Relaxed structures from a DFT study of Ni on Se's site in free-standing monolayer 2H-MoSe2

They can include metastable forms and reference structures, such as a clean host or a free molecule. Learned potentials proposed many of the starting structures, and made any amorphous part.

A slab (Mo36NiSe71, charge +1, net moment 3 μB), relaxed in HSE06:
108
Lattice="19.6876 0 0 -9.8438 17.05 0 0 0 19" pbc="T T F"
Se -0.015 1.888 7.795
Se 16.382 1.884 7.839
Se -1.655 4.799 7.782
Se -8.153 16.058 7.781
Se 8.182 16.091 7.84
Se 3.27 1.914 7.855
Se 6.558 1.905 7.903
Se 9.837 1.901 7.91
Se 13.119 1.906 7.897
Se 1.652 4.714 7.856
Se 4.919 4.734 7.909
Se 8.197 4.738 7.916
Se 11.475 4.739 7.909
Se 14.753 4.746 7.879
Se -3.289 7.593 7.885
Se 0.01 7.59 7.883
Se 3.288 7.567 7.904
Se 6.561 7.572 7.916
Se 9.837 7.574 7.912
Se 13.117 7.582 7.899
Se -4.92 10.42 7.895
Se -1.635 10.427 7.892
Se 1.65 10.422 7.902
Se 4.926 10.411 7.912
Se 8.201 10.411 7.91
Se 11.483 10.411 7.9
Se -6.552 13.245 7.884
Se 9.845 13.247 7.881
Se -3.27 13.26 7.891
Se 0.008 13.264 7.901
Se 3.286 13.257 7.906
Se 6.571 13.252 7.899
Se -4.903 16.103 7.881
Se -1.633 16.108 7.901
Se 1.64 16.108 7.905
Se 4.897 16.088 7.874
Mo -1.63 2.946 9.404
Mo -9.745 17.011 9.401
Mo 3.257 0.007 9.496
Mo 6.562 0.006 9.545
Mo 13.138 0.006 9.546
Mo 1.582 2.806 9.478
Mo 4.895 2.835 9.548
Mo 14.783 2.856 9.525
Mo -3.271 5.677 9.516
Mo -0.006 5.654 9.498
Mo 3.262 5.662 9.548
Mo 13.128 5.687 9.549
Mo -4.924 8.526 9.546
Mo -1.639 8.525 9.534
Mo 1.646 8.52 9.546
Mo -6.562 11.364 9.546
Mo -3.278 11.368 9.545
Mo 0.005 11.367 9.55
Mo 9.849 11.369 9.55
Mo -8.202 14.22 9.516
Mo -4.92 14.208 9.533
Mo -1.637 14.211 9.549
Mo 4.934 14.217 9.547
Mo 8.225 14.221 9.527
Mo 6.54 17.039 9.503
Mo 9.845 0.006 9.557
Mo 8.194 2.844 9.564
Mo 11.485 2.843 9.558
Mo 6.554 5.679 9.567
Mo 9.84 5.684 9.566
Mo 4.919 8.515 9.565
Mo 8.201 8.522 9.566
Mo 11.481 8.524 9.557
Mo 3.288 11.364 9.559
Mo 6.565 11.367 9.56
Mo 1.647 14.211 9.555
Se 16.5 1.905 11.13
Se 8.261 16.187 11.131
Ni -0.239 1.755 11.216
Se 3.194 1.878 11.161
Se 6.538 1.891 11.204
Se 9.842 1.897 11.212
Se 13.152 1.906 11.193
Se -1.612 4.716 11.168
Se 1.583 4.665 11.162
Se 4.901 4.723 11.206
Se 8.197 4.734 11.218
Se 11.491 4.738 11.208
Se 14.783 4.74 11.183
Se -3.274 7.566 11.181
Se 0 7.55 11.169
Se 3.267 7.557 11.205
Se 6.558 7.573 11.219
Se 9.845 7.578 11.216
Se 13.129 7.579 11.204
Se -4.918 10.421 11.197
Se -1.638 10.413 11.194
Se 1.641 10.413 11.202
Se 4.924 10.417 11.213
Se 8.209 10.425 11.209
Se 11.488 10.423 11.204
Se -6.568 13.273 11.18
Se -3.284 13.265 11.194
Se 0.002 13.262 11.201
Se 3.293 13.265 11.203
Se 6.587 13.281 11.194
Se 9.858 13.276 11.183
Se -8.203 16.138 11.164
Se -4.943 16.115 11.168
Se -1.645 16.106 11.201
Se 1.65 16.11 11.202
Se 4.934 16.11 11.193

A slab (Mo36NiSe71), relaxed in HSE06:
108
Lattice="19.6876 0 0 -9.8438 17.05 0 0 0 19" pbc="T T F"
Se 0 1.894 7.783
Se 3.291 1.903 7.829
Se 16.398 1.903 7.83
Se -1.653 4.739 7.83
Se 1.652 4.741 7.829
Se -8.205 16.09 7.829
Se 8.206 16.09 7.83
Se 6.564 1.899 7.898
Se 9.843 1.898 7.911
Se 13.123 1.899 7.897
Se 4.924 4.737 7.897
Se 8.204 4.738 7.913
Se 11.483 4.738 7.913
Se 14.763 4.738 7.897
Se -3.286 7.577 7.898
Se 0 7.583 7.885
Se 3.286 7.577 7.898
Se 6.565 7.578 7.913
Se 9.844 7.577 7.919
Se 13.123 7.578 7.913
Se -4.925 10.417 7.912
Se -1.643 10.42 7.902
Se 1.643 10.421 7.902
Se 4.925 10.418 7.912
Se 8.204 10.417 7.913
Se 11.483 10.417 7.913
Se -6.565 13.256 7.897
Se -3.281 13.258 7.902
Se 0 13.261 7.905
Se 3.282 13.259 7.902
Se 6.566 13.257 7.898
Se 9.844 13.258 7.897
Se -4.918 16.1 7.885
Se -1.639 16.104 7.902
Se 1.638 16.104 7.902
Se 4.918 16.1 7.885
Mo 0.001 0.03 9.438
Mo -1.614 2.826 9.44
Mo 1.615 2.827 9.438
Mo 3.254 0.016 9.497
Mo 6.556 0.004 9.543
Mo 13.131 0.004 9.543
Mo 16.435 0.016 9.498
Mo 4.901 2.836 9.532
Mo 14.786 2.836 9.531
Mo -3.267 5.668 9.532
Mo -0.001 5.651 9.498
Mo 3.265 5.668 9.532
Mo -1.642 8.517 9.544
Mo 1.642 8.518 9.543
Mo -8.208 14.229 9.532
Mo -4.928 14.21 9.543
Mo 4.929 14.211 9.543
Mo 8.209 14.229 9.532
Mo 9.844 0 9.555
Mo 8.196 2.842 9.559
Mo 11.491 2.842 9.559
Mo 6.558 5.681 9.559
Mo 9.844 5.681 9.567
Mo 13.129 5.681 9.558
Mo -4.919 8.519 9.559
Mo 4.919 8.519 9.559
Mo 8.202 8.525 9.567
Mo 11.486 8.525 9.567
Mo -6.566 11.372 9.559
Mo -3.281 11.366 9.555
Mo 0 11.363 9.553
Mo 3.282 11.367 9.556
Mo 6.566 11.372 9.56
Mo 9.844 11.371 9.559
Mo -1.643 14.21 9.552
Mo 1.644 14.21 9.552
Ni 0.006 1.894 11.106
Se 3.192 1.892 11.147
Se 16.493 1.892 11.148
Se -1.595 4.661 11.148
Se 1.594 4.661 11.148
Se -8.245 16.18 11.147
Se 8.246 16.18 11.148
Se 6.535 1.894 11.195
Se 9.844 1.893 11.206
Se 13.152 1.894 11.195
Se 4.9 4.723 11.19
Se 8.196 4.732 11.212
Se 11.491 4.732 11.212
Se 14.787 4.724 11.19
Se 0 7.54 11.172
Se -3.268 7.554 11.195
Se 3.268 7.555 11.195
Se 6.556 7.573 11.212
Se 9.844 7.577 11.217
Se 13.132 7.573 11.212
Se -4.921 10.42 11.206
Se -1.639 10.409 11.2
Se 1.639 10.409 11.2
Se 4.921 10.42 11.207
Se 8.204 10.427 11.213
Se 11.484 10.427 11.212
Se -6.575 13.284 11.195
Se -3.289 13.267 11.2
Se 0 13.261 11.2
Se 3.289 13.267 11.2
Se 6.576 13.284 11.196
Se 9.845 13.285 11.19
Se -4.954 16.121 11.171
Se -1.65 16.106 11.2
Se 1.65 16.107 11.2
Se 4.954 16.122 11.171

A slab (Mo36NiSe71, net moment 2 μB), relaxed in HSE06:
108
Lattice="19.6876 0 0 -9.8438 17.05 0 0 0 19" pbc="T T F"
Se 0 1.907 7.759
Se 3.313 1.894 7.787
Se 16.375 1.895 7.788
Se -1.649 4.755 7.806
Se 1.65 4.756 7.805
Se -8.219 16.104 7.824
Se 8.219 16.104 7.824
Se 6.572 1.899 7.867
Se 9.844 1.899 7.881
Se 13.116 1.899 7.867
Se 4.929 4.741 7.866
Se 8.207 4.741 7.883
Se 11.481 4.741 7.883
Se 14.759 4.741 7.866
Se -3.288 7.583 7.87
Se 0 7.588 7.86
Se 3.288 7.583 7.87
Se 6.567 7.583 7.886
Se 9.844 7.584 7.892
Se 13.122 7.583 7.886
Se -4.927 10.423 7.887
Se -1.643 10.423 7.877
Se 1.643 10.423 7.877
Se 4.928 10.423 7.887
Se 8.206 10.424 7.891
Se 11.482 10.424 7.891
Se -6.571 13.265 7.878
Se -3.282 13.26 7.877
Se 0 13.262 7.879
Se 3.282 13.26 7.877
Se 6.571 13.265 7.878
Se 9.844 13.265 7.88
Se -4.916 16.099 7.859
Se -1.637 16.103 7.873
Se 1.638 16.103 7.873
Se 4.916 16.099 7.859
Mo 0 0.064 9.439
Mo 1.659 2.811 9.393
Mo 18.03 2.81 9.394
Mo 3.26 0.019 9.475
Mo 6.56 0.006 9.515
Mo 9.844 0.002 9.526
Mo 13.128 0.006 9.515
Mo 16.428 0.019 9.475
Mo 4.908 2.834 9.501
Mo 8.2 2.844 9.529
Mo 11.488 2.844 9.529
Mo 14.78 2.834 9.501
Mo -3.273 5.673 9.501
Mo 0 5.662 9.475
Mo 3.273 5.673 9.501
Mo 6.562 5.683 9.529
Mo 9.844 5.685 9.538
Mo 13.126 5.683 9.529
Mo -4.92 8.524 9.533
Mo -1.641 8.521 9.519
Mo 1.642 8.521 9.518
Mo 4.921 8.524 9.533
Mo 8.203 8.53 9.541
Mo 11.485 8.53 9.542
Mo -6.567 11.377 9.537
Mo -3.282 11.369 9.531
Mo 0 11.366 9.528
Mo 3.282 11.369 9.531
Mo 6.567 11.377 9.537
Mo 9.844 11.377 9.539
Mo -8.212 14.235 9.518
Mo -4.927 14.214 9.52
Mo -1.643 14.211 9.526
Mo 1.643 14.211 9.526
Mo 4.927 14.214 9.52
Mo 8.212 14.235 9.518
Se 3.215 1.889 11.134
Se 16.472 1.888 11.134
Se -1.607 4.658 11.111
Se 1.607 4.659 11.111
Se 0 7.546 11.149
Se -4.948 16.123 11.147
Se 4.948 16.123 11.147
Se -8.235 16.187 11.131
Se 8.235 16.186 11.132
Ni 0.002 1.95 11.241
Se 6.542 1.897 11.166
Se 9.844 1.895 11.177
Se 13.146 1.896 11.166
Se 4.905 4.725 11.158
Se 8.198 4.735 11.183
Se 11.49 4.735 11.183
Se 14.783 4.725 11.158
Se -3.27 7.556 11.168
Se 3.27 7.556 11.168
Se 6.557 7.575 11.185
Se 9.844 7.58 11.19
Se 13.131 7.575 11.185
Se -4.921 10.422 11.182
Se -1.639 10.412 11.176
Se 1.64 10.412 11.176
Se 4.921 10.422 11.182
Se 8.203 10.429 11.19
Se 11.485 10.429 11.19
Se -6.573 13.288 11.175
Se -3.287 13.269 11.176
Se 0 13.264 11.175
Se 3.287 13.269 11.176
Se 6.573 13.288 11.175
Se 9.844 13.288 11.177
Se -1.648 16.109 11.172
Se 1.648 16.109 11.172

A slab (Mo36NiSe71), relaxed in HSE06:
108
Lattice="19.6876 0 0 -9.8438 17.05 0 0 0 19" pbc="T T F"
Se 0 1.897 7.792
Se 3.299 1.898 7.821
Se 16.388 1.898 7.819
Se -1.652 4.749 7.822
Se 1.652 4.747 7.824
Se -8.203 16.091 7.827
Se 8.204 16.091 7.827
Se 6.567 1.898 7.889
Se 9.844 1.897 7.902
Se 13.12 1.898 7.888
Se 4.926 4.739 7.889
Se 8.205 4.738 7.903
Se 11.483 4.738 7.903
Se 14.762 4.739 7.888
Se -3.287 7.58 7.89
Se 0 7.583 7.881
Se 3.287 7.579 7.891
Se 6.565 7.579 7.905
Se 9.844 7.579 7.91
Se 13.123 7.58 7.904
Se -4.925 10.419 7.904
Se -1.642 10.421 7.895
Se 1.643 10.421 7.896
Se 4.925 10.419 7.904
Se 8.204 10.419 7.905
Se 11.484 10.419 7.905
Se -6.566 13.258 7.892
Se -3.281 13.258 7.895
Se 0 13.26 7.898
Se 3.281 13.258 7.895
Se 6.566 13.258 7.892
Se 9.844 13.259 7.891
Se -4.916 16.099 7.879
Se -1.638 16.103 7.894
Se 1.638 16.103 7.894
Se 4.917 16.099 7.879
Mo 0.001 0.024 9.438
Mo -1.634 2.832 9.429
Mo 1.633 2.83 9.432
Mo 3.257 0.015 9.494
Mo 6.559 0.004 9.536
Mo 9.844 0 9.547
Mo 13.129 0.004 9.535
Mo 16.431 0.015 9.493
Mo 4.906 2.836 9.524
Mo 8.199 2.842 9.55
Mo 11.489 2.842 9.55
Mo 14.782 2.836 9.523
Mo -3.268 5.671 9.524
Mo 0 5.653 9.495
Mo 3.268 5.671 9.525
Mo 6.56 5.682 9.55
Mo 13.128 5.682 9.549
Mo -1.642 8.519 9.537
Mo 1.642 8.519 9.538
Mo -3.281 11.367 9.549
Mo 0 11.364 9.546
Mo 3.282 11.367 9.549
Mo -8.208 14.229 9.528
Mo -4.927 14.211 9.537
Mo -1.643 14.21 9.545
Mo 1.643 14.21 9.545
Mo 4.928 14.211 9.537
Mo 8.209 14.229 9.528
Mo 9.844 5.683 9.557
Mo -4.92 8.521 9.551
Mo 4.92 8.521 9.552
Mo 8.202 8.527 9.558
Mo 11.485 8.527 9.558
Mo -6.566 11.372 9.552
Mo 6.566 11.372 9.552
Mo 9.844 11.372 9.552
Se 3.207 1.892 11.145
Se 16.481 1.893 11.143
Se -1.601 4.665 11.143
Se 1.601 4.665 11.143
Se -8.239 16.176 11.146
Se 8.24 16.177 11.146
Ni -0.001 1.888 11.171
Se 6.54 1.895 11.187
Se 9.844 1.894 11.198
Se 13.148 1.895 11.186
Se 4.904 4.725 11.182
Se 8.198 4.733 11.203
Se 11.491 4.733 11.203
Se 14.784 4.725 11.181
Se 0 7.543 11.167
Se -3.27 7.556 11.188
Se 3.27 7.557 11.189
Se 6.557 7.574 11.204
Se 9.844 7.578 11.208
Se 13.131 7.574 11.204
Se -4.921 10.42 11.2
Se -1.639 10.41 11.194
Se 1.64 10.411 11.194
Se 4.921 10.42 11.2
Se 8.204 10.427 11.205
Se 11.484 10.427 11.205
Se -6.574 13.283 11.189
Se -3.288 13.267 11.194
Se 0 13.261 11.194
Se 3.288 13.267 11.194
Se 6.575 13.283 11.189
Se 9.844 13.284 11.185
Se -4.95 16.12 11.166
Se -1.648 16.106 11.193
Se 1.649 16.107 11.192
Se 4.951 16.121 11.165

A slab (Mo36NiSe71, charge +2), relaxed in HSE06:
108
Lattice="19.6876 0 0 -9.8438 17.05 0 0 0 19" pbc="T T F"
Se 0.003 1.89 7.784
Se 3.285 1.904 7.824
Se 16.404 1.909 7.828
Se -1.655 4.737 7.826
Se 1.653 4.746 7.82
Se -8.2 16.094 7.818
Se 8.196 16.09 7.816
Se 6.566 1.904 7.89
Se 9.847 1.895 7.903
Se 13.121 1.901 7.891
Se 4.927 4.733 7.887
Se 8.202 4.737 7.905
Se 11.486 4.741 7.906
Se 14.766 4.733 7.891
Se -3.284 7.579 7.89
Se 0.002 7.579 7.877
Se 3.283 7.577 7.889
Se 6.568 7.581 7.904
Se 9.847 7.573 7.908
Se 13.12 7.577 7.905
Se -4.922 10.414 7.901
Se -1.647 10.421 7.894
Se 1.645 10.425 7.893
Se 4.927 10.414 7.9
Se 8.2 10.416 7.904
Se 11.487 10.42 7.904
Se -6.57 13.257 7.89
Se -3.28 13.263 7.894
Se 0.002 13.259 7.896
Se 3.277 13.26 7.894
Se 6.568 13.261 7.889
Se 9.847 13.254 7.885
Se -4.916 16.098 7.878
Se -1.643 16.106 7.895
Se 1.641 16.11 7.895
Se 4.92 16.099 7.878
Mo -0.005 0.011 9.429
Mo -1.608 2.828 9.445
Mo 1.616 2.839 9.437
Mo 3.258 0.017 9.496
Mo 6.552 0.011 9.54
Mo 13.138 0.006 9.54
Mo 16.433 0.022 9.496
Mo 4.896 2.832 9.528
Mo 14.786 2.831 9.53
Mo -0.002 5.647 9.495
Mo -3.267 5.672 9.529
Mo 3.272 5.666 9.526
Mo -1.636 8.518 9.538
Mo 1.639 8.524 9.537
Mo -0.003 11.36 9.547
Mo 3.29 11.366 9.549
Mo -8.214 14.236 9.526
Mo -4.933 14.208 9.539
Mo -1.637 14.21 9.548
Mo 1.64 14.215 9.547
Mo 4.926 14.208 9.538
Mo 8.218 14.23 9.525
Mo 8.203 2.84 9.555
Mo 11.488 2.846 9.555
Mo 6.555 5.686 9.553
Mo 9.842 5.679 9.561
Mo 13.136 5.681 9.555
Mo 4.917 8.517 9.552
Mo 8.21 8.524 9.56
Mo 11.482 8.529 9.561
Mo 14.766 8.516 9.554
Mo -6.558 11.371 9.553
Mo -3.286 11.372 9.55
Mo 6.562 11.376 9.552
Mo 9.841 11.369 9.551
Mo -0.003 17.047 9.552
Ni 0.026 1.852 11.108
Se 3.186 1.894 11.149
Se 1.599 4.67 11.148
Se -8.245 16.185 11.147
Se 8.241 16.178 11.147
Se 6.537 1.9 11.194
Se 9.846 1.89 11.207
Se 13.148 1.895 11.196
Se 16.499 1.896 11.152
Se -1.598 4.665 11.151
Se 4.904 4.722 11.189
Se 8.193 4.733 11.21
Se 11.493 4.736 11.211
Se 14.789 4.721 11.19
Se 0.002 7.539 11.17
Se -3.265 7.559 11.194
Se 3.265 7.555 11.191
Se 6.559 7.578 11.209
Se 9.846 7.574 11.216
Se 13.128 7.574 11.21
Se -4.919 10.416 11.206
Se -1.644 10.41 11.197
Se 1.642 10.414 11.197
Se 4.924 10.416 11.205
Se 8.2 10.426 11.208
Se 11.487 10.43 11.208
Se -6.582 13.284 11.192
Se -3.287 13.271 11.198
Se 0.002 13.258 11.2
Se 3.285 13.267 11.198
Se 6.58 13.287 11.191
Se 9.846 13.281 11.188
Se -4.952 16.118 11.172
Se -1.654 16.107 11.199
Se 1.652 16.111 11.199
Se 4.956 16.118 11.171

A slab (Mo36NiSe71, charge -1, net moment 1 μB), relaxed in r2SCAN+rVV10:
108
Lattice="19.822 0 0 -9.911 17.1663 0 0 0 19" pbc="T T F"
Se 0 1.926 7.776
Se 3.358 1.895 7.789
Se 16.464 1.895 7.787
Se -1.663 4.789 7.812
Se 1.662 4.784 7.817
Se -8.259 16.21 7.827
Se 8.261 16.211 7.828
Se 6.629 1.902 7.876
Se 9.911 1.904 7.894
Se 13.193 1.902 7.874
Se 4.964 4.772 7.88
Se 8.263 4.771 7.9
Se 11.557 4.772 7.898
Se 14.857 4.773 7.876
Se -3.31 7.635 7.887
Se 0.001 7.634 7.878
Se 3.31 7.632 7.89
Se 6.611 7.636 7.908
Se 9.911 7.637 7.914
Se 13.211 7.637 7.906
Se -4.959 10.493 7.908
Se -1.653 10.49 7.898
Se 1.654 10.489 7.899
Se 4.96 10.492 7.91
Se 8.261 10.497 7.913
Se 11.561 10.498 7.913
Se -3.299 13.343 7.896
Se 0.001 13.343 7.899
Se 3.301 13.343 7.896
Se -6.609 13.352 7.894
Se 6.611 13.353 7.895
Se 9.912 13.36 7.898
Se -4.938 16.199 7.87
Se -1.644 16.203 7.888
Se 1.645 16.202 7.888
Se 4.941 16.199 7.87
Mo 1.702 2.825 9.409
Mo 18.118 2.833 9.404
Mo 3.303 0.015 9.492
Mo 16.52 0.017 9.491
Mo 0.005 0.053 9.452
Mo 4.957 2.844 9.513
Mo 14.865 2.845 9.509
Mo 11.562 2.858 9.549
Mo -3.294 5.71 9.518
Mo -0.002 5.699 9.498
Mo 3.293 5.708 9.522
Mo 13.214 5.72 9.549
Mo -1.651 8.576 9.544
Mo 1.651 8.575 9.545
Mo -8.259 14.335 9.536
Mo -4.953 14.306 9.544
Mo 4.954 14.306 9.544
Mo 8.261 14.336 9.536
Mo -3.298 17.164 9.535
Mo 0.001 17.16 9.549
Mo 3.299 17.164 9.534
Mo 8.26 2.857 9.55
Mo 6.607 5.719 9.552
Mo 9.911 5.722 9.562
Mo -4.952 8.58 9.559
Mo 4.952 8.579 9.561
Mo 8.258 8.589 9.57
Mo 11.564 8.589 9.569
Mo -3.301 11.443 9.559
Mo 0.001 11.438 9.557
Mo 3.302 11.443 9.56
Mo -6.609 11.455 9.564
Mo 6.61 11.455 9.565
Mo 9.912 11.459 9.566
Mo -1.651 14.301 9.552
Mo 1.652 14.301 9.552
Ni -0.004 1.976 10.978
Se -1.62 4.671 11.135
Se 1.616 4.669 11.136
Se 3.251 1.899 11.154
Se 6.591 1.903 11.192
Se 9.912 1.902 11.206
Se 13.232 1.904 11.19
Se 16.572 1.903 11.15
Se 4.937 4.747 11.181
Se 14.885 4.748 11.178
Se 8.253 4.762 11.212
Se 11.569 4.762 11.21
Se -3.29 7.599 11.198
Se 0 7.588 11.181
Se 3.29 7.599 11.2
Se 6.601 7.622 11.217
Se 9.911 7.63 11.223
Se 13.222 7.622 11.216
Se -4.954 10.491 11.216
Se -1.65 10.476 11.211
Se 1.65 10.476 11.211
Se 4.954 10.491 11.217
Se 8.26 10.504 11.224
Se 11.563 10.504 11.223
Se 0.001 13.348 11.21
Se -6.616 13.382 11.205
Se -3.306 13.355 11.21
Se 3.308 13.356 11.21
Se 6.618 13.383 11.205
Se 9.912 13.393 11.201
Se -4.974 16.228 11.175
Se -1.656 16.213 11.203
Se 1.658 16.213 11.203
Se 4.976 16.23 11.175
Se -8.29 16.309 11.156
Se 8.293 16.311 11.153

A slab (Mo36NiSe71, charge -1, net moment 3 μB), relaxed in r2SCAN+rVV10:
108
Lattice="19.822 0 0 -9.911 17.1663 0 0 0 19" pbc="T T F"
Se 0.001 1.907 7.794
Se 3.347 1.891 7.796
Se 16.477 1.891 7.796
Se -1.655 4.799 7.814
Se 1.656 4.799 7.814
Se -8.232 16.195 7.814
Se 8.232 16.195 7.814
Se 6.622 1.905 7.871
Se 9.912 1.905 7.885
Se 13.202 1.905 7.871
Se 4.96 4.772 7.872
Se 8.262 4.77 7.887
Se 11.561 4.77 7.887
Se 14.863 4.772 7.871
Se -3.307 7.637 7.879
Se 0.001 7.641 7.875
Se 3.308 7.637 7.879
Se 6.609 7.634 7.891
Se 9.911 7.634 7.896
Se 13.214 7.634 7.891
Se -4.955 10.491 7.893
Se -1.651 10.491 7.888
Se 1.652 10.491 7.888
Se 4.956 10.491 7.893
Se 8.26 10.494 7.894
Se 11.563 10.494 7.894
Se -6.602 13.346 7.879
Se -3.297 13.344 7.884
Se 0 13.345 7.888
Se 3.298 13.343 7.884
Se 6.602 13.345 7.878
Se 9.912 13.355 7.879
Se -4.935 16.2 7.862
Se -1.644 16.205 7.879
Se 1.644 16.205 7.879
Se 4.935 16.2 7.862
Mo 1.698 2.86 9.417
Mo 18.126 2.86 9.418
Mo 9.91 17.153 9.422
Mo 3.312 0.007 9.49
Mo 16.511 0.006 9.49
Mo 4.952 2.85 9.51
Mo 14.871 2.85 9.509
Mo 8.259 2.859 9.539
Mo 11.564 2.859 9.539
Mo -3.293 5.718 9.516
Mo 0 5.709 9.501
Mo 3.294 5.718 9.516
Mo 6.606 5.721 9.539
Mo 9.911 5.722 9.547
Mo 13.217 5.721 9.538
Mo -4.952 8.581 9.547
Mo -1.652 8.581 9.538
Mo 1.653 8.581 9.538
Mo 4.953 8.581 9.547
Mo -6.606 11.45 9.548
Mo -3.3 11.443 9.547
Mo 0 11.44 9.546
Mo 3.301 11.442 9.547
Mo 6.607 11.45 9.548
Mo 9.911 11.453 9.545
Mo -8.251 14.324 9.518
Mo -4.95 14.303 9.532
Mo -1.65 14.302 9.542
Mo 1.651 14.302 9.542
Mo 4.951 14.303 9.532
Mo 8.252 14.323 9.518
Mo -3.296 17.162 9.528
Mo 0 17.161 9.54
Mo 3.297 17.162 9.528
Mo 8.258 8.587 9.551
Mo 11.565 8.587 9.551
Ni 0.001 1.945 11.002
Se 3.253 1.902 11.15
Se 16.571 1.902 11.149
Se -1.624 4.7 11.148
Se 1.624 4.7 11.149
Se -8.284 16.286 11.144
Se 8.284 16.283 11.145
Se 6.592 1.904 11.184
Se 9.912 1.904 11.196
Se 13.232 1.904 11.183
Se 4.939 4.753 11.174
Se 8.254 4.764 11.198
Se 11.569 4.764 11.198
Se 14.884 4.753 11.173
Se -3.294 7.609 11.192
Se 0 7.602 11.178
Se 3.295 7.609 11.193
Se 6.603 7.624 11.202
Se 9.912 7.63 11.206
Se 13.22 7.624 11.202
Se -4.954 10.491 11.203
Se -1.65 10.482 11.202
Se 1.651 10.482 11.202
Se 4.955 10.491 11.203
Se 8.261 10.501 11.205
Se 11.562 10.501 11.205
Se 0 13.349 11.201
Se -6.614 13.374 11.191
Se -3.305 13.354 11.199
Se 3.306 13.354 11.199
Se 6.614 13.374 11.191
Se 9.911 13.385 11.179
Se -4.966 16.223 11.17
Se -1.654 16.213 11.195
Se 1.656 16.213 11.195
Se 4.967 16.223 11.17

A slab (Mo36NiSe71, charge -1, net moment 3 μB), relaxed in HSE06:
108
Lattice="19.6876 0 0 -9.8438 17.05 0 0 0 19" pbc="T T F"
Se 0.001 1.898 7.796
Se 3.315 1.885 7.815
Se 16.372 1.884 7.814
Se -1.647 4.768 7.819
Se 1.648 4.769 7.82
Se -8.177 16.083 7.817
Se 8.177 16.082 7.817
Se 6.573 1.894 7.886
Se 9.844 1.894 7.901
Se 13.115 1.894 7.886
Se 4.926 4.739 7.886
Se 8.206 4.737 7.902
Se 11.483 4.737 7.902
Se 14.763 4.739 7.886
Se -3.285 7.586 7.889
Se 0 7.591 7.882
Se 3.285 7.587 7.888
Se 6.564 7.581 7.903
Se 9.844 7.579 7.909
Se 13.125 7.58 7.903
Se -4.922 10.42 7.904
Se -1.641 10.424 7.896
Se 1.641 10.424 7.896
Se 4.922 10.42 7.903
Se 8.203 10.42 7.903
Se 11.485 10.42 7.904
Se -6.557 13.255 7.888
Se -3.276 13.257 7.895
Se 0 13.26 7.899
Se 3.275 13.256 7.895
Se 6.557 13.254 7.887
Se 9.844 13.26 7.887
Se -4.905 16.094 7.876
Se -1.634 16.099 7.894
Se 1.634 16.099 7.893
Se 4.905 16.094 7.876
Mo 1.662 2.848 9.416
Mo 18.026 2.847 9.416
Mo 9.843 17.038 9.411
Mo 3.279 0.005 9.493
Mo 6.567 -0.001 9.535
Mo 13.121 -0.001 9.535
Mo 16.409 0.005 9.493
Mo 4.914 2.831 9.517
Mo 8.201 2.84 9.548
Mo 11.487 2.84 9.548
Mo 14.774 2.831 9.518
Mo -3.268 5.68 9.519
Mo 0.001 5.671 9.499
Mo 3.269 5.681 9.519
Mo 6.561 5.683 9.545
Mo 13.128 5.682 9.546
Mo -1.641 8.526 9.539
Mo 1.642 8.527 9.538
Mo 4.919 8.524 9.55
Mo -3.279 11.368 9.55
Mo 0 11.366 9.549
Mo 3.279 11.368 9.549
Mo 6.563 11.372 9.549
Mo 9.844 11.372 9.547
Mo -8.199 14.225 9.518
Mo -4.919 14.207 9.536
Mo -1.64 14.208 9.547
Mo 1.64 14.208 9.547
Mo 4.919 14.207 9.535
Mo 8.198 14.224 9.518
Mo 0 17.047 9.548
Mo 9.844 5.682 9.555
Mo -4.918 8.523 9.55
Mo 8.202 8.527 9.555
Mo 11.486 8.527 9.556
Mo -6.563 11.372 9.55
Se 3.215 1.893 11.141
Se 16.474 1.892 11.141
Se -1.607 4.672 11.142
Se 1.609 4.674 11.142
Se -8.235 16.171 11.138
Se 8.234 16.168 11.137
Ni 0.004 1.874 11.182
Se 6.542 1.893 11.184
Se 9.844 1.893 11.196
Se 13.146 1.892 11.184
Se 4.901 4.723 11.172
Se 8.196 4.733 11.199
Se 11.492 4.733 11.199
Se 14.787 4.722 11.172
Se -3.269 7.559 11.187
Se 0 7.552 11.169
Se 3.27 7.559 11.187
Se 6.557 7.574 11.2
Se 9.844 7.578 11.204
Se 13.131 7.573 11.2
Se -4.921 10.421 11.199
Se -1.639 10.413 11.197
Se 1.639 10.413 11.196
Se 4.921 10.421 11.198
Se 8.204 10.429 11.2
Se 11.484 10.429 11.201
Se -6.572 13.283 11.186
Se -3.286 13.266 11.195
Se 0 13.261 11.197
Se 3.285 13.265 11.195
Se 6.572 13.283 11.185
Se 9.844 13.29 11.172
Se -4.94 16.115 11.166
Se -1.646 16.105 11.194
Se 1.646 16.104 11.194
Se 4.94 16.115 11.166
